Relaxed structures: I4/mmm In(001) on Pm-3m TbHg(100)

5 cells of In(001) on 4 of TbHg(100), with [2-10] along [010]; the film is strained by −0.1% and −0.1% in the plane and +0.5% along its normal. The learned potential PET-MAD placed the film on the substrate, for up to three pairs of terminations. DFT then relaxed up to 6 Å on each side of the interface, with the rest of the substrate held and the rest of the film rigid, and the same atoms of each slab alone.

The interface (Hg16In25Tb16), relaxed in r2SCAN+rVV10:
57
Lattice="7.3893 0 0 0 7.3893 0 0 0 38.4" pbc="T T F"
Hg 1.845 1.84 6.873
Hg 5.54 1.84 6.873
Hg 1.845 5.535 6.873
Hg 5.54 5.535 6.873
Tb 3.694 3.689 8.524
Tb 7.388 3.689 8.524
Tb 3.694 7.384 8.524
Tb 7.388 7.384 8.524
Hg 1.849 1.853 10.404
Hg 5.544 1.853 10.404
Hg 1.849 5.548 10.404
Hg 5.544 5.548 10.404
Tb 0 0 12.25
Tb 3.695 0 12.25
Tb 0 3.695 12.25
Tb 3.695 3.695 12.25
Hg 1.847 1.847 14.097
Hg 5.542 1.847 14.097
Hg 1.847 5.542 14.097
Hg 5.542 5.542 14.097
Tb 0 3.694 15.921
Tb 3.696 7.386 15.909
Tb 7.388 0.002 15.984
Tb 3.692 3.694 15.998
Hg 1.86 1.816 17.745
Hg 5.533 1.826 17.744
Hg 1.849 5.571 17.745
Hg 5.54 5.559 17.744
Tb 0.005 3.684 19.584
Tb 3.699 7.386 19.649
Tb 3.683 3.701 19.78
Tb 7.38 7.388 19.827
In 1.858 1.881 21.668
In 5.532 1.947 21.674
In 5.569 5.439 21.666
In 1.813 5.498 21.674
In 7.328 0.027 23.31
In 3.647 3.73 23.462
In 4.971 1.276 24.8
In 1.245 2.343 24.804
In 6.04 5.101 24.836
In 2.273 6.139 24.821
In 7.304 0.002 27.316
In 2.87 1.48 27.316
In 5.826 2.958 27.316
In 1.392 4.436 27.316
In 4.348 5.914 27.316
In 5.088 0.736 29.684
In 0.654 2.214 29.684
In 3.61 3.691 29.684
In 6.566 5.169 29.684
In 2.132 6.647 29.684
In 7.305 0.001 32.053
In 2.871 1.479 32.053
In 5.827 2.957 32.053
In 1.394 4.434 32.053
In 4.349 5.912 32.053

The strained slab of I4/mmm In(001) alone (In25), relaxed in r2SCAN+rVV10:
25
Lattice="7.3893 0 0 0 7.3893 0 0 0 23.04" pbc="T T F"
In 2.794 1.476 6.411
In 5.75 2.954 6.411
In 1.316 4.432 6.411
In 4.272 5.909 6.411
In 7.228 7.387 6.411
In 5.011 0.737 8.906
In 0.578 2.215 8.906
In 3.533 3.692 8.906
In 6.489 5.17 8.906
In 2.055 6.648 8.906
In 2.796 1.475 11.505
In 5.752 2.953 11.505
In 1.318 4.431 11.505
In 4.274 5.908 11.505
In 7.229 7.386 11.505
In 5.014 0.731 13.873
In 0.58 2.208 13.873
In 3.536 3.686 13.873
In 6.491 5.164 13.873
In 2.058 6.642 13.873
In 2.797 1.474 16.242
In 5.753 2.951 16.242
In 1.319 4.429 16.242
In 4.275 5.907 16.242
In 7.231 7.385 16.242

The interface (Hg16In25Tb16), relaxed in r2SCAN+rVV10:
57
Lattice="7.3893 0 0 0 7.3893 0 0 0 38.4" pbc="T T F"
Tb 0.001 3.691 7.073
Tb 3.696 3.691 7.073
Tb 0.001 7.385 7.073
Tb 3.696 7.385 7.073
Hg 1.847 1.851 8.735
Hg 5.542 1.851 8.735
Hg 1.847 5.545 8.735
Hg 5.542 5.545 8.735
Tb 0.001 3.691 10.712
Tb 3.695 3.691 10.712
Tb 0.001 7.386 10.712
Tb 3.695 7.386 10.712
Hg 1.847 1.847 12.518
Hg 5.542 1.847 12.518
Hg 1.847 5.542 12.518
Hg 5.542 5.542 12.518
Tb 0 0 14.366
Tb 3.695 0 14.366
Tb 0 3.695 14.366
Tb 3.695 3.695 14.366
Hg 2.001 2.004 16.264
Hg 5.383 1.996 16.264
Hg 2.008 5.386 16.266
Hg 5.39 5.382 16.266
Tb 0.004 7.385 17.641
Tb 0.001 3.689 18.038
Tb 3.693 7.387 18.04
Tb 3.694 3.69 19.043
Hg 5.816 1.545 19.696
Hg 1.551 1.571 19.704
Hg 1.574 5.831 19.703
Hg 5.838 5.811 19.694
In 5.915 3.668 21.744
In 3.68 1.469 21.754
In 1.479 3.706 21.768
In 3.718 5.905 21.753
In 0.004 7.377 21.947
In 5.259 0.797 24.313
In 0.845 2.094 24.32
In 3.709 3.666 24.331
In 6.57 5.221 24.313
In 2.139 6.52 24.319
In 2.972 1.452 26.878
In 5.927 2.93 26.878
In 1.494 4.408 26.878
In 4.45 5.886 26.878
In 0.016 7.364 26.878
In 5.189 0.708 29.246
In 0.756 2.186 29.246
In 3.712 3.664 29.246
In 6.667 5.142 29.246
In 2.234 6.62 29.246
In 2.973 1.451 31.615
In 5.929 2.929 31.615
In 1.495 4.407 31.615
In 4.451 5.885 31.615
In 0.017 7.362 31.615
